Relaxed structures: amorphous SiO2/HfO2 with an oxide layer of 50% Ba and 50% Sm

Each slab has the added oxide between SiO2 below and HfO2 above. Learned potentials melted, quenched and relaxed it. DFT then relaxed only its middle, for up to 12 steps.

A slab (Ba4Hf24O106Si24Sm4), relaxed in r2SCAN:
162
Lattice="10.5 0 0 0 10.5 0 0 0 29" pbc="T T F"
O 4.016 4.548 5.082
O 1.372 5.433 5.201
O 9.2 5.596 5.154
O 5.059 8.904 5.163
O 6.581 5.103 5.288
O 3.246 7.139 5.261
O 7.426 7.683 5.327
O 5.934 2.507 5.446
O 7.062 10.428 5.4
O 8.515 2.015 5.549
O 2.529 9.743 5.54
O 0.161 3.307 5.722
Si 2.9 5.617 5.669
Si 7.759 6.128 5.736
Si 5.436 4.038 5.753
Si 3.629 8.592 5.833
Si 6.535 8.962 5.829
O 0.315 0.647 5.852
Si 0.003 4.905 5.875
Si 7.073 1.446 5.979
Si 9.963 1.967 6.252
Si 1.467 10.311 6.625
O 2.956 5.472 7.295
O 7.894 6.068 7.347
O 0.84 8.974 7.343
O 5.168 4.098 7.369
O 10.377 5.223 7.474
O 3.792 8.636 7.469
O 6.391 8.9 7.468
O 7.075 1.338 7.598
O 2.117 0.875 7.698
O 5.305 6.587 7.828
O 9.82 1.981 7.872
Si 4.356 5.309 8.093
O 4.625 1.343 8.177
Si 5.158 8.145 8.21
Si 9.157 5.873 8.327
O 9.6 7.369 8.747
Si 0.113 8.643 8.764
Si 3.233 0.943 8.878
Si 6.102 1.54 8.868
O 9.727 9.999 9.028
Si 9.758 1.105 9.242
O 6.493 3.004 9.548
O 8.563 4.946 9.524
O 4.03 5.075 9.639
O 3.178 10.098 9.666
O 5.219 8.381 9.807
O 6.096 0.331 9.924
O 2.919 2.08 10.05
O 8.423 1.374 10.091
O 0.966 8.367 10.089
O 0.452 1.425 10.313
Si 7.406 4.122 10.341
Si 5.954 9.521 10.871
O 6.316 5.149 10.98
Sm 3.015 8.449 10.98
Si 1.783 1.758 11.145
Si 4.698 5.265 11.108
O 7.316 8.956 11.421
Si 8.072 1.782 11.645
O 8.272 3.435 11.562
O 4.199 6.629 11.752
Ba 9.618 9.111 11.928
O 1.62 3.091 12.1
O 4.124 4.091 12.095
O 4.824 9.739 12.053
O 2.105 0.544 12.242
O 6.601 1.623 12.216
O 9.136 1.05 12.585
Si 2.843 3.739 13.043
O 1.984 8.562 13.05
Sm 5.003 1.125 13.514
Si 2.063 10.062 13.597
O 3.353 2.596 14.043
O 2.243 4.908 13.983
Ba 10.087 2.674 14.073
Ba 4.074 6.995 14.252
O 3.341 10.265 14.615
O 0.808 10.476 14.553
O 6.022 1.011 15.691
O 7.777 3.282 15.925
O 10.199 4.619 15.88
O 6.071 8.075 15.889
Sm 2.234 4.044 16.183
Hf 1.586 0.38 16.433
O 2.789 8.162 16.45
Si 8.728 4.471 16.52
O 4.081 5.514 16.526
Sm 4.688 9.745 16.47
O 0.308 1.891 16.615
O 3.011 1.931 16.658
O 8.081 5.957 16.651
Ba 10.495 7.416 16.868
Hf 6.752 1.98 17.233
Hf 6.903 7.379 17.537
O 1.709 5.773 17.761
Hf 3.454 6.837 17.77
O 0.538 9.817 17.755
O 8.373 8.579 17.975
O 2.934 10.395 17.991
O 5.297 3.192 18.08
O 8.846 3.86 18.074
O 5.435 0.62 18.333
O 8.325 1.111 18.31
O 5.079 8.19 18.29
Hf 10.167 2.225 18.531
O 1.657 3.166 18.492
Hf 3.627 1.931 18.609
O 6.798 5.932 19.12
O 10.286 5.962 19.52
Hf 8.815 9.837 19.529
Hf 1.539 4.862 19.619
O 3.561 5.783 19.552
Hf 5.252 4.547 19.684
Hf 4.918 9.71 19.748
Hf 1.637 9.925 19.657
O 0.025 0.796 19.828
Hf 8.6 4.972 19.786
O 3.601 3.343 20.148
O 3.211 8.591 20.125
O 10.416 8.743 20.145
O 6.912 9.162 20.142
O 3.379 0.677 20.175
O 10.26 3.522 20.166
O 6.975 3.565 20.222
O 1.645 4.644 21.798
O 5.147 4.646 21.797
O 8.645 4.644 21.796
O 1.644 9.897 21.809
O 5.147 9.895 21.807
O 8.643 9.896 21.812
O 1.645 2.116 21.996
O 5.143 2.117 21.997
O 8.644 2.117 21.998
O 1.645 7.37 22.002
O 5.144 7.369 22.001
O 8.645 7.369 22.002
Hf 3.394 3.23 22.281
Hf 6.893 3.231 22.279
Hf 10.395 3.231 22.279
Hf 3.396 8.482 22.291
Hf 6.895 8.483 22.293
Hf 10.395 8.484 22.294
Hf 1.644 0.647 23.391
Hf 5.144 0.645 23.39
Hf 8.643 0.649 23.393
Hf 1.644 5.892 23.384
Hf 5.144 5.892 23.384
Hf 8.644 5.891 23.384
O 3.393 1.79 23.812
O 6.892 1.792 23.809
O 10.395 1.792 23.808
O 3.396 4.596 23.754
O 6.897 4.597 23.754
O 10.394 4.596 23.754
O 3.393 7.036 23.814
O 6.892 7.037 23.812
O 10.395 7.036 23.813
O 3.399 9.848 23.765
O 6.892 9.85 23.768
O 10.396 9.85 23.769

A slab (Ba4Hf24O106Si24Sm4), relaxed in r2SCAN:
162
Lattice="10.5 0 0 0 10.5 0 0 0 30" pbc="T T F"
O 6.726 3.791 5.419
O 4.233 2.712 5.489
O 1.91 1.123 5.879
O 9.252 4.657 5.915
Si 5.255 3.833 6.104
O 4.84 5.424 6.083
O 0.233 6.815 6.232
O 0.331 9.541 6.254
Si 3.357 1.663 6.405
Si 7.985 3.82 6.447
O 4.16 0.255 6.633
O 8.543 8.26 6.708
O 8.288 2.269 6.766
Si 10.364 5.351 6.871
Si 10.164 8.204 6.867
Si 1.011 0.326 6.98
O 1.026 4.237 7.014
O 6.202 9.382 7.107
O 4.175 7.852 7.239
Si 4.406 6.244 7.449
Si 4.647 9.438 7.486
O 10.489 1.35 7.685
O 2.946 2.609 7.686
O 5.408 3.419 7.701
O 7.623 4.59 7.837
O 3.037 5.492 7.839
Si 7.622 9.087 7.761
Si 8.918 1.454 8.004
Si 2.288 4.052 8.015
O 8.337 10.475 8.097
O 1.908 10.267 8.204
O 9.9 5.67 8.403
O 10.433 8.205 8.481
Si 6.268 4.406 8.69
O 5.475 5.844 8.657
O 4.267 9.809 9.027
O 7.386 8.302 9.146
O 8.599 2.178 9.401
Si 10.288 6.881 9.409
O 1.918 4.033 9.616
Si 2.79 10.12 9.614
O 6.551 3.709 10.101
O 1.091 6.442 10.22
O 2.429 8.766 10.474
Si 7.661 2.594 10.643
O 3.661 5.734 10.614
O 9.06 7.161 10.569
Si 7.48 7.727 10.593
O 2.907 0.811 10.721
Si 2.103 5.243 10.677
O 6.879 1.175 10.941
O 6.346 6.66 10.974
O 7.217 9.038 11.53
Si 4.888 6.222 11.57
O 8.494 3.162 11.872
Si 6.618 0.025 12.025
Si 2.841 8.452 12.029
Si 3.502 0.879 12.313
O 4.163 2.463 12.266
O 1.745 4.983 12.261
O 4.22 7.562 12.272
O 5.055 0.109 12.427
O 5.277 4.958 12.502
O 1.604 7.601 12.66
O 10.283 0.505 12.795
O 2.874 9.838 12.807
Ba 9.52 8.724 12.978
Si 5.068 3.44 13.132
O 7.535 0.09 13.369
Si 1.349 6.135 13.379
O 2.311 1.304 13.58
Sm 8.703 2.012 13.75
O 6.389 2.694 13.723
O 10.299 6.181 13.767
Si 0.904 0.666 13.977
O 4.486 3.921 14.575
O 2.281 6.12 14.704
O 0.874 9.705 14.826
O 0.252 1.782 14.995
O 6.868 7.305 14.978
Sm 8.703 6.071 15.312
Ba 6.233 9.758 15.324
Ba 2.296 3.264 15.489
Sm 5.118 6.004 15.589
O 7 4.626 15.78
O 7.652 1.609 15.869
Hf 6.081 2.892 15.87
Sm 1.676 8.041 16.069
O 4.709 1.292 16.331
O 9.876 4.411 16.322
O 9.792 7.63 16.58
O 3.927 7.963 16.628
O 4.549 4.156 16.916
Ba 9.824 1.035 17.32
O 1.122 2.98 18.073
O 0.748 9.263 18.122
Hf 4.8 0.925 18.231
O 6.176 2.595 18.233
Hf 10.199 4.439 18.222
O 0.947 6.203 18.233
O 6.02 6.452 18.209
O 5.984 9.64 18.172
O 3.615 6.075 18.545
Hf 9.959 7.651 18.49
Hf 4.514 7.971 18.541
O 3.413 10.034 18.7
Hf 4.672 4.322 18.828
O 8.856 3.138 18.86
O 8.865 5.874 18.91
O 3.664 2.396 18.994
O 8.308 8.209 19.502
O 8.317 0.696 19.551
Hf 7.351 2.468 19.833
Hf 7.157 6.377 19.783
Hf 1.808 9.567 19.817
Hf 1.923 2.785 19.89
Hf 2.13 6.144 19.92
Hf 7.071 9.729 19.888
O 3.101 7.956 20.039
O 6.247 4.457 20.244
O 1.044 0.935 20.28
O 5.817 0.911 20.318
O 3.201 4.424 20.287
O 0.656 4.455 20.3
O 0.581 7.871 20.344
O 5.861 7.96 20.363
O 1.857 2.69 22.001
O 7.107 2.693 22
O 1.855 6.181 22.002
O 7.106 6.183 22.002
O 1.853 9.681 21.998
O 7.103 9.686 21.997
O 4.58 2.683 22.201
O 9.828 2.684 22.195
O 4.577 6.181 22.202
O 9.827 6.184 22.198
O 4.575 9.679 22.195
O 9.826 9.685 22.189
Hf 0.441 0.934 22.481
Hf 5.689 0.931 22.483
Hf 0.444 4.434 22.485
Hf 5.694 4.433 22.489
Hf 0.44 7.933 22.481
Hf 5.689 7.931 22.485
Hf 3.105 2.68 23.588
Hf 8.355 2.683 23.585
Hf 3.104 6.178 23.59
Hf 8.355 6.183 23.587
Hf 3.102 9.677 23.586
Hf 8.354 9.683 23.581
O 1.807 0.935 23.955
O 4.247 0.925 24.008
O 7.058 0.937 23.954
O 9.499 0.931 24.006
O 1.81 4.433 23.963
O 4.253 4.429 24.014
O 7.061 4.436 23.964
O 9.503 4.432 24.008
O 1.807 7.93 23.957
O 4.248 7.93 24.012
O 7.059 7.938 23.956
O 9.5 7.936 24.007

A slab (Ba4Hf24O106Si24Sm4), relaxed in r2SCAN:
162
Lattice="10.5 0 0 0 10.5 0 0 0 30" pbc="T T F"
O 2.177 1.953 5.133
O 4.917 3.121 5.395
O 10.025 1.533 5.551
O 7.594 2.522 5.647
O 1.139 9.95 5.652
O 7.888 10.375 5.78
Si 1.027 1.058 5.911
Si 3.613 2.255 5.905
O 4.228 0.771 6.079
Si 8.544 1.323 6.195
Si 6.32 3.353 6.232
O 6.665 4.953 6.239
O 7.317 7.693 6.177
O 0.892 7.412 6.391
O 9.104 5.886 6.512
O 3.289 8.769 6.53
O 0.946 4.78 6.733
Si 1.653 8.799 6.7
Si 7.544 6.204 6.819
Si 7.343 9.203 6.78
Si 0.102 6.146 7.041
Si 4.272 9.977 7.049
O 3.107 3.1 7.206
O 5.803 9.532 7.171
O 1.308 1.248 7.516
O 6.145 2.661 7.71
Si 2.081 4.221 7.741
O 8.712 1.345 7.84
O 3.034 5.487 8.096
O 8.376 9.32 8.06
O 1.35 9.315 8.241
O 3.615 0.023 8.434
O 7.179 6.339 8.398
Si 2.012 0.276 8.628
O 10.498 6.438 8.621
Si 8.544 0.18 8.964
Si 5.752 3.032 9.223
O 1.652 3.627 9.178
O 5.106 4.476 9.222
Si 3.894 5.527 9.434
O 4.721 6.931 9.512
Si 6.341 6.866 9.685
O 7.188 0.304 9.882
O 9.822 0.352 9.946
O 4.666 2.08 9.987
O 7.165 3.085 9.988
O 2.272 0.651 10.209
O 6.703 8.338 10.233
Si 0.077 6.586 10.266
Si 3.857 0.919 10.728
O 3.059 5.161 10.741
O 1.033 7.767 10.695
Si 1.501 3.939 10.807
O 4.778 10.074 10.835
O 6.646 5.853 10.915
O 9.072 6.811 10.915
Si 6.399 9.778 10.866
O 0.433 2.622 10.981
O 0.507 5.195 10.979
Si 10.095 1.312 11.276
Si 7.656 3.095 11.508
O 8.632 1.838 11.809
Si 8.038 5.956 11.814
O 8.55 4.395 11.931
O 2.306 3.502 12.249
Ba 2.047 9.103 12.206
O 3.501 1.179 12.304
O 0.192 0.353 12.428
O 6.842 9.892 12.415
O 6.449 3.126 12.578
Ba 4.76 5.083 12.902
Si 2.803 2.335 13.248
O 7.509 6.444 13.22
Si 7.466 10.012 13.921
O 8.835 9.175 14.143
O 3.91 2.989 14.243
O 7.933 1.011 14.341
O 1.751 1.67 14.315
Sm 7.727 3.302 14.457
Sm 10.198 0.492 14.621
O 6.374 9.406 15.006
O 9.246 4.895 15.071
O 6.165 4.907 15.34
Ba 8.088 7.124 15.456
O 3.674 8.059 15.726
O 1.82 4.718 15.908
O 9.74 2.384 16.141
Sm 2.952 2.445 16.202
O 0.571 9.485 16.171
Hf 10.499 4.377 16.415
Hf 4.954 9.354 16.405
O 6.988 2.527 16.555
O 4.155 0.576 16.702
Sm 2.085 6.97 16.767
Hf 6.019 4.198 17.082
O 10.439 6.149 17.538
Hf 8.576 2.376 17.834
O 4.215 3.626 17.761
O 1.765 1.329 17.983
O 7.939 4.33 18.006
Hf 0.843 10.104 17.98
O 5.547 8.774 18.212
O 0.132 3.56 18.404
O 5.682 5.719 18.529
O 1.973 8.517 18.494
O 2.42 5.717 18.642
O 9.66 0.622 18.676
O 7.162 1.427 18.949
Ba 4.566 1.232 19.331
Hf 0.456 5.519 19.397
Hf 4.006 4.93 19.498
Hf 0.809 2.046 19.75
Hf 7.29 5.068 19.798
O 2.408 3.277 20.071
O 5.759 3.684 20.105
O 9.198 5.328 20.236
Hf 5.634 8.33 20.2
O 1.224 10.429 20.188
O 9.325 2.549 20.29
Hf 8.19 0.677 20.369
Hf 2.248 8.714 20.528
O 7.084 9.634 20.541
O 4.015 6.897 20.608
O 4.04 9.532 20.561
O 6.991 6.801 20.698
O 0.874 7.054 20.679
O 0.631 4.595 21.59
O 4.008 4.655 21.638
O 7.386 1.847 21.841
O 7.52 4.433 21.823
O 0.693 2.115 21.899
O 4.059 2.171 21.951
Hf 9.382 3.652 22.101
Hf 2.341 3.579 22.192
Hf 5.699 3.569 22.198
O 2.27 8.032 22.514
O 5.772 8.031 22.509
O 9.284 8.028 22.513
Hf 0.542 6.494 22.713
Hf 4.042 6.498 22.711
Hf 7.547 6.495 22.711
O 2.275 0.102 23.191
O 5.78 0.104 23.179
O 9.275 0.098 23.194
O 2.291 5.509 23.21
O 5.792 5.512 23.208
O 9.291 5.505 23.218
Hf 0.521 1.201 23.738
Hf 4.022 1.204 23.728
Hf 7.523 1.203 23.74
O 2.281 2.539 23.893
O 5.779 2.539 23.895
O 9.282 2.535 23.911
Hf 2.278 8.934 24.32
Hf 5.779 8.939 24.314
Hf 9.281 8.931 24.321
O 7.532 7.686 24.449
O 0.532 7.68 24.458
O 4.031 7.684 24.452
O 0.527 10.121 25.04
O 4.034 10.126 25.031
O 7.521 10.124 25.04

A slab (Ba4Hf24O106Si24Sm4), relaxed in r2SCAN:
162
Lattice="10.5 0 0 0 10.5 0 0 0 29" pbc="T T F"
O 7.251 0.693 5.101
O 0.292 7.362 5.132
O 4.544 0.043 5.185
O 9.718 9.804 5.217
O 3.735 7.748 5.327
O 1.915 9.595 5.257
O 0.119 4.393 5.55
O 5.562 2.706 5.575
Si 5.759 1.071 5.739
Si 0.486 8.895 5.702
Si 3.477 9.357 5.707
Si 8.717 0.44 5.833
O 9.642 1.796 5.832
O 4.323 5.068 5.832
Si 0.344 5.976 6.029
Si 3.5 6.407 6.288
Si 5.507 4.121 6.447
Si 10.071 3.192 6.544
O 1.92 6.02 6.506
O 6.832 5.11 6.579
O 9.479 6.137 6.958
O 5.866 0.78 7.335
O 8.721 3.647 7.309
O 0.529 8.757 7.336
O 3.595 9.379 7.336
O 8.28 10.356 7.305
Si 8.234 5.179 7.446
O 4.152 6.838 7.715
O 6.113 8.684 7.721
O 0.654 3.058 7.76
O 5.189 3.599 7.955
Si 6.819 10.139 7.988
Si 4.563 8.34 8.14
O 0.574 0.648 8.332
Si 0.458 9.596 8.708
Si 0.454 2.149 9.052
O 8.354 5.086 9.131
O 9.468 9.154 9.298
Si 4.929 3.964 9.488
O 3.411 4.399 9.631
O 6.846 10.399 9.587
O 9.481 2.516 9.654
O 4.357 8.557 9.695
O 5.887 5.206 9.893
O 1.469 9.213 9.915
O 7.317 7.485 10.021
O 1.52 2.68 10.123
Si 8.792 3.893 10.222
O 5.208 2.643 10.412
O 1.317 5.492 10.383
Si 8.723 8.268 10.406
Si 2.182 4.112 10.632
Si 6.515 6.319 10.876
O 9.768 7.209 10.978
O 7.561 3.369 11.083
Si 6.841 10.191 11.18
Si 4.479 8.326 11.269
O 2.903 0.411 11.401
O 9.722 4.573 11.362
Si 0.153 5.915 11.426
Si 2.017 9.608 11.408
Si 6.285 2.619 11.65
O 5.088 6.871 11.591
O 8.176 9.319 11.579
O 5.572 9.396 11.813
O 3.013 8.371 11.931
O 6.777 1.083 11.984
O 2.567 3.903 12.166
O 7.288 5.91 12.195
O 0.83 9.549 12.54
O 5.507 3.193 12.919
O 0.559 6.226 12.916
Sm 3.336 1.902 12.951
O 1.023 1.575 13.402
Si 0.565 0.097 13.812
Sm 5.518 5.494 13.76
Ba 8.766 7.404 13.854
O 4.172 0.211 14.408
Ba 0.602 4.035 14.367
O 9.606 10.232 14.429
Ba 2.093 7.52 14.682
O 3.462 5.3 14.912
Ba 6.494 10.109 14.85
O 5.992 7.4 14.989
O 7.186 4.95 15.11
O 1.58 10.173 15.078
O 3.116 2.458 15.409
O 10.366 6.613 15.522
O 9.415 2.508 15.603
Hf 3.179 0.586 16.058
O 6.445 2.033 16.103
Hf 7.88 3.439 16.23
Hf 3.244 4.142 16.475
Sm 10.047 0.409 16.639
O 1.443 4.68 16.959
Sm 6.465 6.563 16.988
O 8.214 7.912 17.158
O 0.382 8.875 17.278
O 4.731 0.033 17.372
O 1.63 1.042 17.369
O 4.878 4.883 17.38
Hf 9.944 6.9 17.393
O 8.539 5.155 17.499
O 7.995 10.435 17.544
Hf 6.44 1.281 17.994
O 7.961 2.64 18.17
O 1.16 6.757 18.474
O 2.857 3.261 18.643
O 6.075 8.109 18.727
O 3.015 8.457 18.796
Hf 7.906 9.006 18.982
O 5.353 2.432 19.08
O 0.073 3.094 19.103
Hf 1.387 4.837 19.051
Hf 1.523 1.677 19.221
Hf 1.027 8.741 19.188
Hf 4.559 9.455 19.217
Hf 4.774 4.24 19.311
Hf 8.568 4.162 19.307
O 9.6 8.047 19.392
O 0.089 0.197 19.532
O 6.664 5.096 19.644
O 6.535 0.024 19.702
O 3.089 0.414 19.802
O 10.018 5.439 19.791
O 3.171 5.47 19.813
O 1.346 4.158 21.382
O 4.846 4.156 21.38
O 8.343 4.158 21.383
O 1.347 9.408 21.379
O 4.844 9.405 21.381
O 8.343 9.408 21.378
O 1.346 1.435 21.575
O 4.845 1.432 21.576
O 8.345 1.434 21.574
O 1.344 6.683 21.573
O 4.845 6.68 21.575
O 8.344 6.683 21.575
Hf 3.094 0.317 21.866
Hf 6.594 0.317 21.866
Hf 10.095 0.32 21.862
Hf 3.094 5.567 21.864
Hf 6.594 5.567 21.866
Hf 10.094 5.568 21.866
Hf 1.346 2.903 22.966
Hf 4.846 2.902 22.964
Hf 8.345 2.903 22.966
Hf 1.346 8.153 22.962
Hf 4.845 8.151 22.964
Hf 8.345 8.153 22.962
O 3.096 4.194 23.337
O 6.593 4.194 23.338
O 10.095 4.196 23.339
O 3.094 9.444 23.338
O 6.595 9.444 23.337
O 10.094 9.446 23.332
O 3.095 1.753 23.393
O 6.596 1.753 23.392
O 10.095 1.755 23.39
O 3.094 7.003 23.389
O 6.595 7.003 23.391
O 10.095 7.006 23.39

A slab (Ba4Hf24O106Si24Sm4), relaxed in r2SCAN:
162
Lattice="10.5 0 0 0 10.5 0 0 0 30" pbc="T T F"
O 6.674 5.241 5.441
O 9.338 4.465 5.582
O 5.724 2.921 5.685
O 8.583 6.984 5.671
O 5.652 0.36 5.815
O 3.814 4.537 5.896
O 0.122 8.522 5.913
O 7.84 9.416 5.909
O 0.932 2.723 5.958
Si 5.435 4.437 6.14
Si 8.158 5.497 6.071
O 5.369 8.294 6.061
O 1.144 0.239 6.156
O 3.397 1.702 6.248
O 3.029 6.829 6.277
Si 9.041 8.372 6.327
Si 5.002 1.686 6.431
Si 0.051 3.935 6.536
Si 6.322 9.556 6.475
Si 1.845 1.586 6.658
O 1.177 5.092 6.758
O 2.973 9.179 6.802
Si 1.333 9.261 6.76
Si 2.759 5.348 6.859
Si 4.019 7.942 6.893
O 5.596 4.886 7.702
O 8.157 5.403 7.698
O 9.838 3.473 7.93
O 8.956 8.503 7.949
O 5.412 1.902 7.976
O 6.14 9.698 8.093
O 1.737 1.59 8.278
O 4.577 7.365 8.33
O 0.969 8.95 8.316
O 3.217 5.222 8.442
Si 8.679 4.283 8.749
Si 4.744 5.787 8.755
O 9.903 0.354 9.011
Si 9.995 9.21 8.961
O 7.448 3.324 9.207
Si 6.188 2.314 9.334
Si 0.751 1.145 9.515
Si 5.948 10.009 9.693
O 6.761 0.905 9.907
O 9.267 5.099 9.982
O 4.354 10.245 9.972
O 5.131 5.537 10.249
O 1.693 0.147 10.343
O 0.413 2.441 10.445
O 5.152 2.869 10.387
O 9.934 8.564 10.447
Ba 2.849 3.831 10.796
O 6.549 9.022 10.849
Si 3.144 10.481 11.053
Si 8.873 5.193 11.558
O 7.285 5.418 11.764
Si 5.664 5.482 11.81
O 3.382 1.292 11.964
Si 9.873 8.068 12.015
O 3.036 9.168 11.964
Si 0.068 2.664 12.084
O 9.703 6.451 12.096
O 9.385 3.795 12.172
O 5.035 6.846 12.34
Si 7.017 9.332 12.432
Sm 5.492 1.998 12.528
O 7.142 0.427 12.595
O 10.048 1.311 12.737
O 4.987 4.312 12.67
O 8.507 8.684 12.661
O 1.393 3.271 12.755
O 0.739 8.317 12.86
Si 2.222 8.888 13.353
O 5.909 8.811 13.54
O 7.168 3.069 13.63
Si 4.908 7.503 13.828
Hf 8.409 1.626 13.982
O 3.304 7.855 14.076
Sm 2.355 1.814 14.342
O 1.972 10.134 14.303
O 4.633 2.169 14.677
O 5.391 6.483 14.971
Sm 6.005 4.234 15.086
O 7.524 0.541 15.275
O 9.527 2.435 15.418
O 8.046 5.214 15.705
O 1.897 2.291 16.345
Sm 5.75 0.895 16.568
Ba 9.886 10.349 16.563
Hf 8.972 3.847 16.707
O 6.848 2.978 16.981
O 6.535 9.46 17.232
O 0.286 4.229 17.485
Ba 1.904 6.547 17.485
O 1.119 8.937 17.465
Ba 6.862 6.913 17.574
Hf 1.681 2.856 18.207
O 3.068 4.331 18.416
O 0.669 1.014 18.54
O 3.256 1.169 18.476
O 3.461 8.407 18.527
O 8.789 8.501 18.526
O 8.543 1.202 18.633
O 8.322 4.452 18.64
Hf 2.053 9.93 18.858
O 5.988 0.999 18.97
Hf 7.31 9.864 19.035
Hf 7.175 2.773 19.103
O 5.203 6.151 19.35
O 0.305 6.405 19.631
O 0.341 3.082 19.977
O 5.498 3.222 20.015
O 6.161 8.647 19.962
Hf 4.062 4.699 20.105
Hf 9.924 1.165 20.185
Hf 4.31 1.355 20.19
Hf 9.701 4.8 20.155
Hf 4.375 7.903 20.178
Hf 9.771 8.061 20.214
O 0.573 9.692 20.273
O 3.405 9.973 20.632
O 3.06 2.83 20.678
O 8.4 2.813 20.709
O 3.064 6.376 20.739
O 8.507 6.434 20.732
O 8.53 10.002 20.722
O 4.374 1.147 22.335
O 9.626 1.155 22.339
O 4.368 4.65 22.33
O 9.619 4.664 22.336
O 4.375 8.145 22.338
O 9.627 8.169 22.347
O 1.845 1.153 22.531
O 7.095 1.154 22.535
O 1.839 4.653 22.523
O 7.091 4.66 22.529
O 1.845 8.156 22.534
O 7.097 8.158 22.542
Hf 2.955 2.904 22.812
Hf 8.204 2.909 22.816
Hf 2.959 6.402 22.813
Hf 8.209 6.408 22.826
Hf 2.96 9.904 22.818
Hf 8.213 9.909 22.83
Hf 0.371 1.157 23.924
Hf 5.621 1.152 23.923
Hf 0.371 4.657 23.919
Hf 5.617 4.652 23.918
Hf 0.377 8.158 23.929
Hf 5.622 8.151 23.926
O 1.515 2.908 24.341
O 4.32 2.903 24.288
O 6.762 2.905 24.341
O 9.571 2.916 24.29
O 1.521 6.403 24.34
O 4.324 6.396 24.291
O 9.578 6.412 24.299
O 1.52 9.909 24.347
O 4.325 9.9 24.296
O 9.577 9.916 24.31
O 6.767 6.401 24.35
O 6.767 9.905 24.352

A slab (Ba4Hf24O106Si24Sm4), relaxed in r2SCAN:
162
Lattice="10.5 0 0 0 10.5 0 0 0 29" pbc="T T F"
O 9.456 5.36 5.071
O 6.75 5.894 5.092
O 4.896 7.964 5.066
O 4.37 0.25 5.367
O 0.571 7.324 5.367
O 1.628 4.806 5.453
O 4.18 5.397 5.525
O 2.514 9.02 5.468
Si 5.356 6.507 5.686
O 6.089 2.103 5.833
O 3.513 2.834 5.812
Si 0.357 5.767 5.806
Si 4.083 9.208 5.791
O 0.042 10.028 5.821
Si 8.049 5.33 5.897
Si 1.043 8.726 6.027
Si 3.06 4.377 6.125
Si 4.574 1.642 6.185
O 7.927 3.803 6.406
O 8.487 1.21 6.603
Si 7.349 2.369 6.814
Si 9.803 0.37 7.025
O 8.207 6.273 7.218
O 5.62 6.753 7.268
O 0.142 5.611 7.427
O 4.476 9.098 7.372
O 1.114 8.47 7.62
O 0.369 1.413 7.73
O 2.906 4.525 7.749
O 4.504 1.344 7.79
Si 4.758 7.742 8.206
O 9.441 9.755 8.154
Si 9.351 6.058 8.332
O 6.78 2.412 8.35
O 3.315 7.041 8.372
Si 0.017 8.71 8.777
Si 5.666 1.353 8.956
Si 2.93 5.602 9.002
O 9.568 7.44 9.118
Si 0.592 1.62 9.34
O 6.304 10.465 9.306
O 9.229 4.973 9.513
O 0.586 3.199 9.595
O 5.512 7.721 9.62
O 1.511 5.529 9.815
O 1.995 1.103 10.014
O 0.818 8.981 10.12
O 5.016 2.117 10.246
Si 0.193 4.619 10.216
O 9.944 0.917 10.303
O 4.033 5.538 10.277
Si 5.119 6.694 10.844
Ba 7.364 9.381 11.161
O 6.45 6.129 11.471
Si 2.037 1.058 11.651
O 8.444 2.48 11.681
Si 0.845 8.741 11.729
Si 9.709 1.502 11.848
Si 5.087 1.894 11.848
O 10.402 4.738 11.767
O 4.491 7.805 11.871
Sm 7.991 4.586 12.06
O 1.923 7.583 12.14
O 3.413 1.719 12.222
O 0.787 2.019 12.206
O 1.661 10.105 12.245
O 5.924 0.62 12.376
O 9.965 8.507 12.443
O 5.704 3.172 12.619
Ba 2.414 4.277 12.615
O 9.199 0.538 13.039
Si 3.308 7.754 12.979
O 3.478 6.3 13.691
Sm 7.332 1.73 13.879
O 7.982 3.905 14.112
O 3.314 8.859 14.137
Ba 0.028 9.591 14.893
O 3.438 4.229 15.216
O 6.381 10.175 15.253
O 2.619 1.645 15.662
Ba 6.447 4.801 15.653
Hf 3.326 6.278 15.714
Sm 4.261 9.922 15.827
O 5.228 2.21 15.86
Si 3.713 2.799 15.923
O 8.506 1.134 15.972
O 1.708 7.215 16.094
O 4.987 7.256 16.116
Si 7.6 10.286 16.333
O 8.505 8.947 16.385
O 3.682 3.211 17.57
O 10.294 3.281 17.735
O 6.948 0.444 17.789
O 7.029 3.145 17.816
O 3.421 5.877 17.807
O 3.47 8.535 17.811
O 3.812 0.59 17.852
O 10.342 0.625 17.858
Sm 1.647 1.962 17.897
O 7.011 5.936 17.86
O 0.005 8.517 17.914
O 10.367 6.05 17.951
Hf 8.791 2.015 18.109
O 6.832 8.391 18.093
Hf 5.342 2.024 18.204
Hf 1.595 7.31 18.179
Hf 8.718 7.454 18.167
Hf 5.179 7.309 18.251
Hf 3.439 4.634 19.439
Hf 7.033 4.643 19.428
Hf 10.434 4.635 19.366
Hf 10.495 9.908 19.446
O 1.749 3.576 19.478
Hf 6.915 9.812 19.549
Hf 3.434 9.879 19.459
O 5.195 3.517 19.578
O 8.72 3.505 19.653
O 1.736 8.751 19.671
O 8.731 8.782 19.682
O 1.75 0.753 19.843
O 8.654 0.831 19.838
O 5.115 8.758 19.782
O 5.361 0.836 19.885
O 5.189 6.032 19.854
O 1.756 6.059 19.853
O 8.655 6.08 19.869
O 3.474 4.925 21.549
O 10.467 4.924 21.547
O 3.477 10.174 21.548
O 10.467 10.174 21.547
O 6.968 4.921 21.551
O 6.968 10.172 21.551
O 3.469 2.199 21.741
O 6.966 2.197 21.747
O 10.466 2.197 21.74
O 3.471 7.449 21.743
O 6.969 7.447 21.745
O 10.469 7.448 21.739
Hf 1.719 1.085 22.031
Hf 5.218 1.081 22.036
Hf 8.716 1.082 22.034
Hf 1.72 6.335 22.031
Hf 5.22 6.332 22.035
Hf 8.718 6.333 22.033
Hf 3.469 3.668 23.131
Hf 6.968 3.668 23.134
Hf 10.468 3.668 23.129
Hf 3.472 8.918 23.132
Hf 6.971 8.917 23.134
Hf 10.47 8.918 23.129
O 1.718 4.961 23.501
O 5.218 4.958 23.508
O 8.717 4.96 23.505
O 1.72 10.211 23.5
O 5.219 10.208 23.51
O 8.719 10.21 23.506
O 1.717 2.521 23.555
O 5.216 2.518 23.561
O 8.719 2.52 23.558
O 1.72 7.771 23.556
O 5.22 7.767 23.56
O 8.722 7.77 23.557
